Relaxed crystal structures

Rb2ZrF6 (P-3m1), relaxed in r2SCAN+rVV10:
{"group": "P-3m1", "cell": {"a": 6.064, "c": 4.698}, "sites": [["Rb", "2d", "1/3", "2/3", 0.297], ["Zr", "1a", 0, 0, 0], ["F", "6i", 0.1608, 0.8392, 0.7667]]}

RbKPtC2 (P-3m1), relaxed in r2SCAN+rVV10:
{"group": "P-3m1", "cell": {"a": 5.216, "c": 10.402}, "sites": [["Rb", "2d", "1/3", "2/3", 0.1445], ["K", "2d", "1/3", "2/3", 0.6367], ["Pt", "1a", 0, 0, 0], ["Pt", "1b", 0, 0, 0.5], ["C", "2c", 0, 0, 0.1894], ["C", "2c", 0, 0, 0.311]]}

RbKPtC2 (P-3m1), relaxed in r2SCAN+rVV10:
{"group": "P-3m1", "cell": {"a": 5.215, "c": 10.404}, "sites": [["Rb", "2d", "1/3", "2/3", 0.8916], ["K", "2d", "1/3", "2/3", 0.3895], ["Pt", "2c", 0, 0, 0.2506], ["C", "2c", 0, 0, 0.0607], ["C", "2c", 0, 0, 0.4391]]}

RbNaPtC2 (P-3m1), relaxed in r2SCAN+rVV10:
{"group": "P-3m1", "cell": {"a": 5.019, "c": 10.374}, "sites": [["Rb", "2d", "1/3", "2/3", 0.1521], ["Na", "2d", "1/3", "2/3", 0.6141], ["Pt", "1a", 0, 0, 0], ["Pt", "1b", 0, 0, 0.5], ["C", "2c", 0, 0, 0.1892], ["C", "2c", 0, 0, 0.3113]]}

RbKPtC2 (P-3m1), relaxed in r2SCAN:
{"group": "P-3m1", "cell": {"a": 5.272, "c": 10.417}, "sites": [["Rb", "2d", "1/3", "2/3", 0.8904], ["K", "2d", "1/3", "2/3", 0.3885], ["Pt", "2c", 0, 0, 0.2506], ["C", "2c", 0, 0, 0.0607], ["C", "2c", 0, 0, 0.4392]]}
